Relaxed structures: Pnma SrRuO3(010) on Cmcm YGe3(010)

1 cell of SrRuO3(010) on 2 of YGe3(010), with [001] along [101]; the film is strained by +1.9% and −1.0% in the plane and −0.5% along its normal. The learned potential PET-MAD placed the film on the substrate, for up to three pairs of terminations. DFT then relaxed up to 6 Å on each side of the interface, with the rest of the substrate held and the rest of the film rigid, and the same atoms of each slab alone.

The strained slab of Pnma SrRuO3(010) alone (18 O, 6 Ru and 6 Sr atoms), relaxed in r2SCAN+rVV10:
30
Lattice="3.8862 3.9983 0 -3.8862 3.9983 0 0 0 23.04" pbc="T T F"
O 0.878 1.964 6.519
O -0.969 4.068 6.639
Ru -1.113 6.064 6.849
Ru -1.037 2.124 6.85
O 2.724 4.076 6.992
O 0.874 6.169 7.031
Sr -3.082 4.106 8.625
Sr 0.84 4.17 8.642
O -0.704 2.244 8.744
O -1.339 5.83 8.747
O 0.898 6.288 10.392
O 2.624 4.065 10.452
Ru -1.052 2.053 10.681
Ru -1.044 6.076 10.681
O -0.837 4.065 10.876
O 0.895 1.845 10.955
O -1.279 1.856 12.608
Sr -2.893 3.985 12.608
Sr 0.967 3.959 12.608
O -0.85 6.296 12.608
O 0.894 1.829 14.336
O -0.823 4.06 14.336
Ru -1.05 2.062 14.56
Ru -1.05 6.06 14.56
O 2.61 4.062 14.784
O 0.892 6.293 14.784
O -0.821 2.268 16.512
Sr -3.093 4.137 16.512
Sr 0.819 4.164 16.512
O -1.25 5.825 16.512
